Relaxed structures: amorphous SiO2/HfO2 with an oxide layer of 50% Nd and 50% Sr

Each slab has the added oxide between SiO2 below and HfO2 above. Learned potentials melted, quenched and relaxed it. DFT then relaxed only its middle, for up to 12 steps.

A slab (Hf24Nd4O106Si24Sr4), relaxed in r2SCAN:
162
Lattice="10.5 0 0 0 10.5 0 0 0 29" pbc="T T F"
O 5.676 0.878 5.065
O 5.989 3.707 5.197
O 4.788 8.552 5.281
O 7.83 5.786 5.473
O 5.156 6.067 5.828
Si 5.959 2.256 5.947
O -0.001 6.681 5.92
Si 5.198 10.013 5.884
Si 6.423 5.077 5.973
O 2.629 6.923 5.96
Si 4.192 7.309 6.187
O 2.158 2.069 6.342
O 1.403 4.589 6.337
Si 8.938 6.659 6.327
O 8.448 8.192 6.321
O 8.978 0.225 6.555
O 7.445 2.252 6.571
O 3.774 10.405 6.553
Si 1.363 6.176 6.66
O 10.113 2.678 6.863
O 6.44 9.789 6.905
O 4.737 2.256 7.047
Si 1.163 3.161 7.023
Si 3.377 1.341 7.137
Si 8.029 9.513 7.113
Si 8.837 1.728 7.168
O 6.666 4.734 7.567
O 8.926 6.031 7.838
O 4.245 7.67 7.785
O 1.363 6.406 8.288
O 6.693 7.176 8.408
Si 7.486 5.762 8.521
O 2.813 1.052 8.634
O 1.645 3.34 8.579
O 8.263 9.516 8.724
O 8.643 1.626 8.775
Si 5.213 7.354 9.025
O 4.745 5.746 9.227
Si 8.004 0.37 9.629
Si 2.366 2.348 9.624
O 6.466 0.894 9.871
O 7.953 5.082 9.924
Si 1.399 6.504 9.862
O 5.742 3.554 10.137
O 3.382 3.39 10.367
Si 4.516 4.609 10.352
O 5.011 8.022 10.457
O 0.394 7.523 10.555
O 1.324 1.794 10.721
O 2.416 5.718 10.692
Si 6.28 2.206 10.837
O 8.607 0.01 11.056
O 10.077 3.773 11.073
Si 8.482 4.113 11.128
O 7.776 2.675 11.258
O 4.837 5.557 11.738
O 7.051 7.14 11.75
Si 5.413 7.158 11.823
Si 0.449 2.604 11.851
O 5.412 1.793 12.108
Si 0.332 7.93 12.206
O 10.489 9.485 12.414
Si 9.279 0.085 12.532
O 8.17 4.888 12.516
O 10.016 1.54 12.65
Si 8.057 6.468 12.843
O 9.572 7.064 12.788
O 1.727 7.568 12.856
O 1.407 3.224 12.96
O 4.93 7.933 13.106
Sr 2.646 5.282 13.203
Si 5.188 1.766 13.726
O 8.292 10.39 13.773
O 3.868 2.662 14.092
O 4.942 0.237 14.223
O 7.448 6.698 14.3
Nd 3.097 8.963 14.317
O 6.39 2.413 14.606
Hf 1.904 2.154 14.757
Nd 6.539 8.955 14.768
O 1.875 0.247 15.037
O 3.853 6.144 15.109
Sr 6.064 4.878 15.403
O 0.197 2.687 15.553
Nd 8.543 1.962 15.741
O 1.449 8.017 15.719
O 1.121 5.221 15.759
Sr 9.486 6.503 15.892
O 8.248 4.164 16.089
O 4.612 8.803 16.206
Hf 2.495 6.457 16.434
O 8.017 8.553 16.386
O 2.572 2.776 16.507
Sr 4.726 1.731 16.662
Hf 0.941 3.722 17.302
Nd 1.121 9.601 17.357
O 6.946 2.238 17.564
O 9.595 0.214 17.735
O 6.495 5.25 17.833
O 3.107 0.182 17.888
O 9.711 2.709 17.865
O 2.565 5.115 17.975
O 9.848 5.245 17.988
O 6.313 10.164 18.052
Hf 8.074 3.934 18.185
O 2.649 7.835 18.167
Hf 4.486 9.183 18.218
Hf 8.268 9.194 18.238
O 10.106 8.072 18.328
O 4.654 2.229 19.119
O 1.341 2.55 19.098
O 4.849 7.553 19.278
O 7.827 7.606 19.375
Hf 6.452 1.295 19.453
Hf 9.89 1.4 19.456
Hf 6.309 6.232 19.54
Hf 2.994 6.289 19.532
Hf 9.755 6.498 19.524
Hf 2.901 1.34 19.572
O 8.083 2.512 19.793
O 1.071 0.089 19.919
O 8.133 5.162 19.99
O 4.556 10.338 20.032
O 8.196 10.468 19.958
O 4.59 5.159 20.065
O 1.088 5.734 20.061
O 2.858 1.175 21.652
O 6.358 1.178 21.653
O 9.85 1.179 21.654
O 2.859 6.425 21.652
O 6.356 6.428 21.651
O 9.85 6.428 21.652
O 2.862 3.899 21.844
O 6.363 3.901 21.849
O 9.862 3.903 21.849
O 2.863 9.149 21.845
O 6.363 9.152 21.85
O 9.861 9.153 21.849
Hf 1.112 5.015 22.136
Hf 4.612 5.016 22.136
Hf 8.111 5.019 22.139
Hf 1.113 10.265 22.137
Hf 4.614 10.266 22.137
Hf 8.111 10.269 22.141
Hf 2.862 2.429 23.236
Hf 6.362 2.431 23.239
Hf 9.861 2.433 23.238
Hf 2.863 7.679 23.234
Hf 6.363 7.679 23.238
Hf 9.861 7.682 23.237
O 1.109 1.136 23.606
O 4.613 1.136 23.609
O 8.107 1.139 23.613
O 1.109 6.386 23.604
O 4.612 6.385 23.608
O 8.107 6.388 23.611
O 1.115 3.577 23.662
O 4.61 3.578 23.663
O 8.113 3.581 23.665
O 1.115 8.827 23.662
O 4.612 8.827 23.663
O 8.114 8.83 23.665

A slab (Hf24Nd4O106Si24Sr4), relaxed in r2SCAN:
162
Lattice="10.5 0 0 0 10.5 0 0 0 29" pbc="T T F"
O 8.543 4.627 5.144
O 1.223 1.496 5.175
O 0.797 4.043 5.168
O 10.306 6.548 5.165
O 5.775 4.204 5.404
O 3.434 2.932 5.459
O 0.224 9.252 5.503
Si 10.056 5 5.648
Si 1.808 2.898 5.784
Si 1.114 0.074 5.956
Si 7.151 4.893 5.968
O 6.842 6.506 6
O 2.092 7.518 5.996
Si 0.482 7.724 6.048
O 2.669 10.062 6.009
O 4.549 8.046 6.306
Si 4.738 3.371 6.362
Si 3.081 8.616 6.643
Si 5.918 7.465 6.937
O 5.706 2.26 7.132
O 0.391 0.531 7.324
O 10.038 4.964 7.279
O 1.788 3.089 7.421
O 7.397 4.171 7.414
O 6.677 8.809 7.418
O 8.363 1.619 7.509
O 4.088 4.281 7.558
O 0.072 7.45 7.623
Si 7.131 2.637 7.899
Si 9.507 0.617 8.132
O 5.611 6.534 8.229
O 2.691 8.867 8.209
O 8.942 9.605 8.236
Si 2.647 4.184 8.293
O 1.87 5.605 8.283
Si 0.286 5.98 8.304
Si 7.537 9.067 8.764
O 8.052 7.608 9.267
O 6.976 2.827 9.509
O 9.792 1.174 9.61
O 6.538 9.949 9.691
O 2.807 3.511 9.77
O 10.335 5.974 9.819
Si 5.23 6.43 9.793
Si 2.892 8.367 9.781
O 4.407 1.251 10.014
O 3.683 6.888 10.003
O 5.307 4.851 10.213
O 1.73 1.139 10.506
Si 6.7 4.031 10.543
O 1.395 8.077 10.46
O 3.97 9.321 10.509
Si 3.081 2.042 10.62
O 7.917 5.17 10.576
Si 7.884 6.813 10.638
Si 5.228 10.434 10.629
O 6.267 7.119 10.89
Si 0.155 1.244 11.008
Si 0.285 6.978 11.035
O 9.177 7.302 11.559
O 10.318 2.673 11.711
Sr 3.077 4.872 11.949
O 10.204 0.032 11.987
O 6.613 3.479 12.015
O 5.818 0.128 12.091
O 3.339 2.52 12.109
O 0.883 6.081 12.194
Nd 9.557 4.421 12.826
Nd 8.399 0.442 13.388
Si 6.76 3.715 13.662
Sr 4.179 0.632 13.862
O 7.301 5.225 13.921
O 8.007 2.729 13.964
O 5.304 3.17 14.135
O 3.016 9.074 14.076
Sr 0.653 9.081 14.205
O 3.205 4.811 14.382
O 0.545 4.518 14.485
O 8.299 9.086 14.681
O 10.024 0.811 14.91
Si 4.042 3.564 15.142
Si 1.808 5.315 15.172
O 3.03 2.324 15.267
O 1.794 6.896 15.26
Nd 6.953 7.465 15.587
Hf 3.385 8.338 15.847
Nd 0.697 2.393 15.938
O 4.956 9.824 15.892
O 4.883 6.905 16.036
O 4.833 4.095 16.41
O 1.579 9.421 16.429
O 1.896 4.528 16.586
Sr 8.839 10.282 17.075
O 6.873 8.815 17.52
O 9.812 3.363 17.661
O 7.262 6.274 17.703
O 0.376 0.999 17.84
Hf 5.38 10.224 17.83
O 6.885 1.082 17.851
Hf 5.252 5.321 17.869
O 3.642 8.987 17.924
O 3.55 1.062 17.996
O 3.426 6.446 18.039
O 0.052 6.001 18.245
Hf 1.966 10.259 18.191
O 6.761 3.948 18.549
Hf 8.695 4.838 18.516
Hf 1.968 5.089 18.507
O 3.913 4.102 18.908
O 9.022 8.664 19.036
Hf 7.132 7.783 19.31
Hf 7.133 2.199 19.51
Hf 10.399 2.229 19.464
O 1.571 3.417 19.482
O 1.627 8.736 19.456
Hf 3.434 2.301 19.579
Hf 0.002 7.506 19.606
Hf 3.683 7.749 19.557
O 5.451 8.988 19.622
O 5.382 6.425 19.794
O 1.793 0.987 20.026
O 8.788 1.007 19.955
O 5.287 1.405 20.003
O 8.851 3.546 19.986
O 8.69 6.312 20.033
O 1.882 6.336 20.106
O 0.039 2.25 21.667
O 3.545 2.246 21.662
O 7.05 2.247 21.662
O 0.049 7.502 21.676
O 3.555 7.501 21.667
O 7.049 7.499 21.671
O 0.046 4.976 21.865
O 3.549 4.973 21.853
O 7.049 4.972 21.862
O 0.044 10.221 21.868
O 3.545 10.221 21.861
O 7.049 10.219 21.863
Hf 5.297 0.835 22.144
Hf 5.299 6.09 22.15
Hf 1.795 0.838 22.15
Hf 8.795 0.839 22.151
Hf 1.8 6.092 22.151
Hf 8.796 6.091 22.157
Hf 3.547 3.503 23.244
Hf 7.046 3.499 23.248
Hf 0.045 3.503 23.251
Hf 0.046 8.755 23.261
Hf 3.548 8.752 23.254
Hf 7.047 8.751 23.258
O 1.795 2.211 23.618
O 5.298 2.207 23.613
O 8.793 2.208 23.624
O 1.805 7.46 23.626
O 5.298 7.457 23.627
O 8.796 7.459 23.633
O 5.294 4.649 23.674
O 1.8 4.652 23.673
O 8.794 4.65 23.681
O 1.796 9.903 23.681
O 5.296 9.901 23.677
O 8.794 9.902 23.685

A slab (Hf24Nd4O106Si24Sr4), relaxed in r2SCAN:
162
Lattice="10.5 0 0 0 10.5 0 0 0 29" pbc="T T F"
O 5.078 5.465 5.119
O 4.267 8.167 5.065
O 4.216 2.88 5.194
O 3.462 0.288 5.308
O 9.48 2.924 5.506
O 1.594 2.156 5.588
O 6.843 3.628 5.558
Si 5.203 6.975 5.745
O 1.657 8.867 5.704
Si 5.261 3.991 5.819
O 6.788 7.422 5.847
Si 3.259 9.254 5.816
O 10.28 0.239 5.941
Si 3.172 1.799 5.865
O 8.656 5.58 6.028
Si 0.085 1.847 6.137
Si 8.335 3.964 6.132
O 9.494 8.159 6.077
Si 0.212 9.227 6.428
Si 8.275 7.118 6.509
O 4.516 6.729 7.184
O 4.916 3.97 7.431
O 3.715 9.208 7.386
O 3.427 1.845 7.476
O 0.013 2.103 7.738
O 8.313 3.641 7.713
O 0.502 9.185 8.046
O 8.092 7.309 8.129
Si 3.869 7.798 8.184
Si 4.4 2.756 8.404
Si 9.313 2.744 8.607
O 2.362 7.375 8.612
O 5.733 1.923 8.799
O 8.274 1.45 8.959
Si 1.005 8.067 9.116
O 10.41 6.875 9.257
Si 8.867 7.321 9.541
O 4.78 8.02 9.492
O 3.596 3.512 9.566
Si 6.858 1.163 9.684
O 6.36 10.114 9.884
O 9.844 3.223 10.051
O 8.999 8.802 10.264
O 8.081 6.235 10.425
O 10.396 0.684 10.641
O 1.058 8.825 10.584
Si 5.525 8.922 10.611
O 3.881 1.37 10.906
Si 3.181 2.821 10.949
O 1.612 2.733 11.129
Si 10.157 9.641 11.091
O 7.019 1.72 11.209
Si 0.077 2.225 11.152
O 5.654 5.47 11.468
O 6.51 7.973 11.476
Si 6.987 6.413 11.625
O 4.367 9.464 11.643
O 3.819 3.663 12.187
Si 3.987 0.447 12.251
O 10.048 2.401 12.646
Si 5.143 4.535 12.694
O 10.006 9.547 12.686
Si 6.607 1.824 12.764
O 6.377 3.45 12.995
O 7.737 6.007 12.97
O 2.66 0.488 13.091
O 5.261 1.004 13.105
Sr 2.012 8.678 13.066
Nd 8.842 3.955 13.815
O 7.689 1.449 13.873
O 4.658 5.138 14.063
Sr 8.34 8.1 14.278
O 0.616 4.537 14.498
O 0.566 7.257 14.497
O 6.029 8.248 14.489
Sr 2.959 3.43 14.624
Nd 10.021 0.729 14.653
O 3.279 8.056 15.063
Si 0.089 5.87 15.235
O 8.961 5.834 15.284
O 1.138 9.835 15.357
Si 4.843 8.294 15.531
O 9.034 2.755 15.831
O 4.854 2.714 15.928
Sr 6.341 5.189 15.93
O 8.813 10.029 16.053
Nd 6.534 1.144 16.161
Hf 1.524 8.159 16.188
O 4.838 9.793 16.281
O 0.596 6.212 16.742
O 5.069 7.135 16.666
Hf 9.018 2.998 17.849
O 0.251 8.459 17.81
O 2.689 1.056 17.934
O 6.88 2.972 17.881
O 8.166 5.042 17.864
O 2.785 8.232 17.902
O 8.054 1.013 17.979
O 5.407 4.996 18.05
O 2.881 5.056 18.062
O 8.247 8.099 18.089
Hf 3.998 10.001 18.134
Nd 4.241 3.015 18.159
Hf 9.306 9.968 18.209
O 10.455 1.477 18.256
Hf 9.544 6.433 18.278
O 5.386 0.856 18.451
Hf 4.306 6.613 18.505
O 10.491 4.315 18.584
O 5.21 8.625 18.968
Hf 1.488 1.153 19.522
Hf 6.82 4.677 19.512
Hf 6.882 1.534 19.613
Hf 1.616 4.885 19.561
Hf 1.496 8.333 19.605
O 0.414 6.622 19.726
Hf 6.97 8.079 19.677
O 0.261 9.957 19.8
O 2.432 2.991 19.95
O 5.75 6.426 19.945
O 8.305 3.028 20.017
O 2.871 9.995 20.005
O 7.934 9.989 19.98
O 5.6 3.08 20.067
O 8.27 6.425 20.057
O 2.909 6.646 20.091
O 1.743 1.269 21.717
O 6.992 1.266 21.718
O 1.742 4.767 21.719
O 6.99 4.768 21.719
O 1.742 8.268 21.717
O 6.993 8.264 21.717
O 4.27 1.268 21.918
O 9.522 1.265 21.917
O 4.27 4.771 21.918
O 9.52 4.763 21.918
O 4.271 8.269 21.916
O 9.521 8.266 21.915
Hf 3.16 3.019 22.202
Hf 8.409 3.014 22.203
Hf 3.159 6.52 22.203
Hf 8.41 6.515 22.202
Hf 3.16 10.017 22.202
Hf 8.411 10.016 22.202
Hf 0.498 1.264 23.305
Hf 5.745 1.266 23.305
Hf 0.496 4.763 23.305
Hf 5.745 4.768 23.306
Hf 0.495 8.264 23.304
Hf 5.748 8.266 23.304
O 1.794 3.015 23.675
O 4.6 3.02 23.73
O 7.04 3.016 23.674
O 9.852 3.013 23.73
O 1.794 6.518 23.676
O 4.603 6.52 23.729
O 7.044 6.519 23.677
O 9.853 6.514 23.727
O 1.794 10.016 23.675
O 4.602 10.017 23.729
O 7.042 10.019 23.674
O 9.852 10.014 23.729

A slab (Hf24Nd4O106Si24Sr4), relaxed in r2SCAN:
162
Lattice="10.5 0 0 0 10.5 0 0 0 29" pbc="T T F"
O 6.141 0.869 5.216
O 4.824 8.987 5.337
O 6.362 3.542 5.442
O 5.346 5.989 5.394
O 8.602 1.873 5.503
O 3.577 0.885 5.836
Si 7.016 2.098 5.843
Si 4.957 0.007 5.944
O 0.947 1.643 5.977
O 10.083 3.88 5.966
O 9.335 6.486 6.027
Si 5.143 7.518 6.004
O 1.465 5.712 6.07
Si 9.977 2.309 6.312
Si 5.979 4.816 6.372
Si 10.425 5.354 6.522
O 6.708 7.78 6.484
O 1.809 9.721 6.628
Si 2.174 0.802 6.657
Si 7.979 6.825 6.902
O 3.753 7.246 6.867
O 7.331 5.355 7.091
Si 2.366 6.455 7.221
O 6.782 2.084 7.455
O 5.356 10.391 7.542
O 5.014 4.557 7.653
O 1.222 7.476 7.766
O 9.706 1.882 7.858
Si 1.21 9.049 7.976
O 10.347 5.186 8.137
O 8.545 7.534 8.222
Si 6.513 0.741 8.312
O 2.41 1.189 8.253
O 2.702 5.34 8.348
O 10.334 9.829 8.251
O 7.905 10.429 8.331
Si 9.359 0.531 8.692
Si 4.13 4.897 8.969
O 2.117 9.394 9.345
Si 2.21 0.487 9.664
O 5.959 1.327 9.694
Si 9.869 5.033 9.683
O 4.218 3.484 9.755
Si 8.116 7.433 9.784
O 4.665 6.072 9.871
O 8.505 5.864 9.984
O 6.571 7.752 10.089
O 9.471 0.528 10.317
O 9.693 3.514 10.27
Si 5.348 2.589 10.542
O 9.041 8.422 10.638
O 1.952 1.214 10.952
O 0.345 5.426 11.014
Si 5.443 6.972 11.012
O 6.552 3.516 11.096
Si 9.376 9.8 11.472
Sr 1.943 7.694 11.639
O 4.503 1.871 11.661
Si 10.078 4.059 11.817
O 4.331 7.79 11.753
O 6.341 5.984 11.957
O 0.289 9.509 12.159
Si 7.033 4.552 12.265
O 8.653 4.592 12.423
O 8.235 10.18 12.55
O 0.372 3.241 12.898
Si 4.624 1.371 13.192
Sr 1.307 0.92 13.272
O 3.593 0.143 13.358
O 6.184 1.032 13.446
O 6.478 4.087 13.705
O 2.202 7.216 13.912
Si 7.283 10.416 13.897
O 4.063 2.679 14.034
O 6.493 9.049 14.295
Nd 3.417 5.44 14.692
Nd 3.63 9.009 15.004
O 8.185 0.449 15.134
Si 6.976 4.449 15.231
O 7.662 5.962 15.171
O 4.841 7.078 15.326
Nd 0.19 7.466 15.293
Sr 10.363 3.153 15.492
O 1.829 1.704 15.612
O 1.345 9.326 15.589
O 1.153 5.35 15.722
Hf 6.755 7.656 15.763
O 8.104 3.555 15.9
O 4.658 0.49 15.972
Hf 3.647 2.251 15.956
O 5.602 4.462 16.11
O 8.661 8.463 16.058
O 3.224 4.147 16.659
Hf 8.255 10.256 17.079
O 6.426 9.068 17.312
Nd 1.509 0.083 17.491
O 9.836 0.994 17.622
O 0.03 6.806 17.617
O 3.431 9.202 17.582
Sr 8.597 5.241 17.705
O 6.486 6.522 17.691
O 3.204 6.616 17.654
O 6.79 1.054 17.8
Hf 1.56 5.295 17.794
O 3.404 1.45 17.866
Hf 4.758 5.24 17.942
O 0.25 3.76 17.995
Hf 4.995 10.454 18.005
O 8.594 8.95 18.785
O 5.318 3.564 18.884
O 2.92 4.415 19.069
O 8.379 3.529 19.229
Hf 6.751 7.82 19.249
Hf 3.201 7.908 19.244
O 1.357 9 19.233
Hf 10.024 2.296 19.267
Hf 6.853 2.304 19.384
Hf 10.228 7.798 19.369
Hf 3.374 2.601 19.475
O 5.046 8.981 19.514
O 1.475 1.6 19.701
O 4.934 6.428 19.732
O 4.993 1.185 19.832
O 1.437 6.464 19.764
O 8.457 6.596 19.813
O 8.478 1.097 19.912
O 3.215 2.401 21.465
O 6.723 2.398 21.463
O 10.221 2.399 21.466
O 6.723 7.649 21.459
O 10.22 7.648 21.461
O 3.215 7.651 21.461
O 3.223 5.125 21.656
O 6.725 5.123 21.651
O 10.226 5.121 21.657
O 3.223 10.376 21.655
O 6.724 10.374 21.657
O 10.224 10.372 21.656
Hf 1.473 0.993 21.949
Hf 4.974 0.991 21.947
Hf 8.475 0.99 21.949
Hf 1.473 6.242 21.948
Hf 4.975 6.24 21.942
Hf 8.475 6.24 21.944
Hf 3.223 3.658 23.048
Hf 6.725 3.657 23.044
Hf 3.222 8.907 23.046
Hf 6.724 8.903 23.044
Hf 10.223 8.904 23.046
Hf 10.224 3.655 23.05
O 1.472 2.365 23.421
O 4.972 2.366 23.415
O 8.474 2.363 23.419
O 1.471 7.615 23.417
O 4.973 7.614 23.41
O 8.473 7.612 23.414
O 1.476 4.808 23.477
O 4.976 4.806 23.471
O 8.472 4.806 23.473
O 1.474 10.057 23.475
O 4.973 10.055 23.474
O 8.474 10.053 23.476

A slab (Hf24Nd4O106Si24Sr4), relaxed in r2SCAN:
162
Lattice="10.5 0 0 0 10.5 0 0 0 29" pbc="T T F"
O 1.266 4.502 5.104
O 0.423 7.21 5.212
O 9.204 5.132 5.28
O 2.024 1.841 5.429
O 6.231 4.824 5.468
O 7.524 7.031 5.537
O 1.295 9.807 5.497
O 6.347 9.361 5.618
Si 0.225 5.643 5.668
O 9.134 9.117 5.652
O 3.734 3.728 5.812
Si 2.143 3.384 5.933
Si 7.704 5.474 5.875
Si 0.193 8.676 5.937
O 3.873 10.435 6.021
Si 7.675 8.526 6.099
Si 2.305 0.413 6.162
Si 4.957 4.532 6.497
Si 5.14 9.681 6.694
O 4.251 5.845 7.135
O 0.579 5.734 7.262
O 7.866 5.01 7.423
O 4.654 8.32 7.433
O 1.551 3.405 7.474
O 0.396 8.59 7.529
O 2.048 0.667 7.746
O 5.615 3.677 7.714
O 7.579 8.41 7.724
O 5.914 10.472 7.895
O 7.849 2.363 8.163
Si 7.139 3.821 8.243
Si 4.088 7.032 8.223
Si 1.022 4.642 8.386
O 2.556 7.418 8.573
O 10.274 1.164 8.706
Si 7.001 9.549 8.719
Si 1.189 8.236 8.877
Si 1.256 0.681 9.152
O 10.05 4.725 9.221
Si 8.794 1.544 9.282
O 8.066 0.052 9.377
O 4.813 6.337 9.489
O 2.062 4.941 9.566
O 6.87 4.477 9.717
O 0.221 7.325 9.719
O 1.417 9.625 9.691
O 6.513 8.621 10.012
Si 9.878 6.055 10.2
O 1.885 1.584 10.33
Si 5.578 5.194 10.41
O 8.421 6.68 10.466
O 8.905 2.099 10.749
Si 7.184 7.529 11.106
O 4.752 4.052 11.16
Si 1.842 5.211 11.205
O 0.214 5.574 11.505
O 6.137 6.294 11.505
O 2.796 6.321 11.717
Si 2.13 2.135 11.869
O 1.825 3.736 11.866
Sr 3.795 8.303 12.017
Sr 7.803 0.261 12.105
O 6.265 1.988 12.211
O 3.671 1.936 12.312
Si 5.012 2.919 12.391
O 7.315 8.278 12.481
Sr 9.76 3.467 12.597
O 1.133 1.566 12.975
O 2.463 9.33 13.706
O 5.015 3.813 13.761
O 8.621 5.148 13.966
Nd 6.596 6.129 14.061
O 4.506 7.725 14.328
O 8.374 10.299 14.295
O 9.018 2.469 14.669
Si 3.201 8.542 14.934
Nd 2.003 0.791 15.054
Si 8.82 0.958 15.301
O 0.351 4.95 15.535
Hf 8.78 4.217 15.725
O 6.796 4.341 15.671
Hf 4.903 3.654 15.813
O 3.18 4.675 15.818
O 7.125 7.306 15.822
Nd 6.229 9.469 15.808
O 3.858 9.756 15.812
O 3.914 1.932 15.896
O 2.116 7.773 15.877
O 10.293 0.684 16.008
O 7.457 1.049 16.226
Si 1.65 4.391 16.329
O 1.407 2.83 16.691
Nd 0.103 7.144 16.951
O 8.835 5.52 17.504
O 8.97 2.926 17.559
Sr 3.684 6.871 17.604
O 8.76 8.275 17.634
O 5.535 2.849 17.712
O 1.642 5.368 17.679
O 5.59 5.481 17.713
O 5.666 8.255 17.696
O 2.016 0.493 17.762
O 5.561 0.306 17.852
Hf 3.871 1.48 17.956
Hf 0.153 1.569 17.997
Hf 7.197 6.946 17.956
O 8.971 0.444 18.228
Hf 7.26 1.613 18.231
O 0.516 8.455 18.886
O 3.422 3.139 18.99
O 0.32 3.111 19.314
Hf 5.469 4.323 19.295
Hf 9.006 4.351 19.271
O 3.624 8.502 19.339
Hf 9.075 9.336 19.351
Hf 5.505 9.422 19.399
Hf 2.031 9.668 19.418
O 7.28 3.169 19.54
Hf 1.899 4.428 19.474
O 7.266 8.315 19.627
O 7.258 5.65 19.726
O 0.324 0.401 19.841
O 3.784 0.493 19.809
O 3.715 5.529 19.824
O 7.097 0.389 19.874
O 0.138 5.601 19.856
O 1.974 4.479 21.481
O 5.478 4.471 21.485
O 8.974 4.474 21.482
O 1.969 9.725 21.481
O 5.476 9.721 21.486
O 8.966 9.725 21.485
O 1.975 1.749 21.683
O 5.475 1.746 21.69
O 8.973 1.75 21.685
O 1.973 7.001 21.667
O 5.472 6.995 21.675
O 8.97 6.999 21.671
Hf 0.222 0.635 21.971
Hf 3.723 0.635 21.977
Hf 7.224 0.632 21.978
Hf 0.221 5.884 21.959
Hf 3.72 5.882 21.965
Hf 7.222 5.88 21.965
Hf 1.975 3.221 23.067
Hf 5.476 3.217 23.072
Hf 8.976 3.22 23.069
Hf 1.971 8.465 23.061
Hf 5.473 8.463 23.065
Hf 8.971 8.463 23.064
O 0.224 4.51 23.433
O 3.722 4.508 23.437
O 7.227 4.508 23.44
O 0.218 9.754 23.436
O 3.717 9.753 23.439
O 7.22 9.752 23.445
O 0.226 2.069 23.498
O 3.724 2.069 23.504
O 7.226 2.067 23.506
O 0.223 7.314 23.487
O 3.719 7.313 23.491
O 7.221 7.311 23.492

A slab (Hf24Nd4O106Si24Sr4), relaxed in r2SCAN:
162
Lattice="10.5 0 0 0 10.5 0 0 0 29" pbc="T T F"
O 4.432 2.27 5.046
O 1.666 3.479 5.163
O 6.175 0.134 5.331
O 9.395 3.806 5.39
O 7.003 2.709 5.463
O 8.606 9.774 5.715
Si 5.783 1.675 5.773
Si 3.135 2.977 5.779
O 7.207 5.324 6.006
O 6.801 7.912 5.988
O 0.163 8.031 6.037
Si 0.353 3.848 6.114
Si 7.929 3.869 6.116
Si 7.053 9.508 6.157
O 0.58 0.2 6.271
O 3.737 4.37 6.344
O 2.503 6.864 6.49
Si 10.016 9.482 6.454
O 0.433 5.36 6.731
O 2.725 1.775 6.784
Si 6.63 6.561 6.893
Si 0.928 6.899 6.944
Si 3.577 5.791 7.09
O 5.041 6.431 7.181
Si 1.262 1.297 7.274
O 0.365 2.667 7.261
O 5.627 1.62 7.407
O 8.175 3.65 7.703
O 6.676 9.743 7.73
O 9.646 9.429 8.022
O 7.392 6.573 8.337
Si 6.426 0.661 8.465
O 2.892 5.455 8.521
O 0.65 7.372 8.499
O 1.536 0.612 8.703
O 7.923 1.244 8.728
Si 8.216 2.821 9.114
Si 10.188 8.471 9.191
O 2.833 9.159 9.737
O 5.072 4.818 9.813
Si 7.474 7.128 9.835
O 5.646 0.326 9.887
O 6.969 3.292 10.012
Si 3.573 5.338 9.986
O 6.38 8.286 10.036
O 9.479 2.898 10.124
O 8.96 7.818 10.054
Si 1.798 10.391 10.107
O 0.377 9.482 10.263
O 3.647 6.783 10.683
O 2.753 4.29 10.905
Si 6.328 4.535 10.858
O 7.215 5.92 10.85
Si 5.888 9.532 10.936
Si 3.21 8.274 11.029
O 2.239 0.763 11.337
O 4.493 9.056 11.675
Sr 4.411 2.09 11.774
Si 9.58 3.132 11.785
O 1.966 8.232 12.04
Sr 9.197 9.794 11.984
O 0.694 3.208 12.059
O 6.844 9.876 12.134
O 5.79 4.019 12.243
Si 1.785 4.375 12.238
O 1.023 5.809 12.239
O 8.72 4.256 12.435
O 9.263 1.686 12.558
Si 1.054 7.247 12.969
O 10.158 7.938 13.362
O 2.653 3.986 13.525
O 4.407 1.292 14.042
Sr 5.479 8.492 14.091
Si 8.986 1.556 14.217
Sr 7.162 4.724 14.288
O 1.947 7.059 14.326
O 9.108 10.43 14.304
Nd 2.038 1.653 14.402
O 5.176 6.123 14.365
O 7.475 1.986 14.533
O 1.994 9.851 14.587
O 10.179 2.252 15.07
O 7.611 7.654 15.143
Si 1.945 8.438 15.3
Hf 9.193 8.717 15.251
Hf 5.743 1.38 15.469
Nd 3.652 5.264 15.458
O 6.111 9.992 15.863
O 3.035 2.9 15.988
O 3.289 8.053 16.113
O 0.53 8.26 16.112
O 5.912 3.362 16.162
O 8.924 9.362 17.125
Nd 6.697 8.212 17.445
O 8.22 4.303 17.544
O 5.075 1.352 17.638
Nd 10.156 2.915 17.591
O 4.823 6.455 17.635
O 1.487 1.28 17.656
O 8.202 1.647 17.755
O 1.421 6.587 17.843
O 8.703 6.935 17.835
Hf 3.218 2.493 17.897
Hf 6.669 3.071 18.035
Hf 3.208 7.746 18.109
Hf 10.332 8.123 18.164
O 1.9 3.882 18.41
O 4.621 3.797 18.594
O 1.769 9.075 18.581
O 4.53 9.095 18.615
O 6.916 9.703 19.2
Hf 8.456 0.414 19.315
Hf 8.44 5.555 19.259
Hf 1.289 0.327 19.392
Hf 5.18 0.276 19.383
O 10.078 4.393 19.41
Hf 5.146 5.552 19.436
Hf 1.277 5.431 19.453
O 10.039 9.643 19.484
O 6.808 4.364 19.617
O 3.229 1.276 19.746
O 10.217 1.649 19.785
O 3.235 6.542 19.843
O 6.696 6.87 19.784
O 6.7 1.672 19.864
O 10.264 6.904 19.888
O 1.471 0.419 21.507
O 4.973 0.423 21.507
O 8.479 0.418 21.508
O 1.47 5.668 21.508
O 4.969 5.671 21.506
O 8.479 5.67 21.508
O 1.471 2.947 21.703
O 4.968 2.95 21.7
O 8.469 2.947 21.705
O 1.467 8.197 21.707
O 4.967 8.198 21.703
O 8.465 8.196 21.706
Hf 3.219 1.835 21.99
Hf 6.717 1.837 21.992
Hf 10.22 1.834 21.991
Hf 3.217 7.086 21.992
Hf 6.716 7.085 21.994
Hf 10.217 7.084 21.994
Hf 1.471 4.42 23.092
Hf 4.968 4.421 23.091
Hf 8.472 4.42 23.092
Hf 1.468 9.671 23.093
Hf 4.968 9.672 23.092
Hf 8.469 9.67 23.093
O 3.218 0.466 23.463
O 6.72 0.466 23.462
O 10.22 0.464 23.465
O 3.22 3.275 23.517
O 6.716 3.276 23.516
O 10.22 3.274 23.515
O 3.218 5.716 23.465
O 6.72 5.715 23.462
O 10.221 5.715 23.467
O 3.219 8.526 23.518
O 6.714 8.524 23.52
O 10.216 8.524 23.517
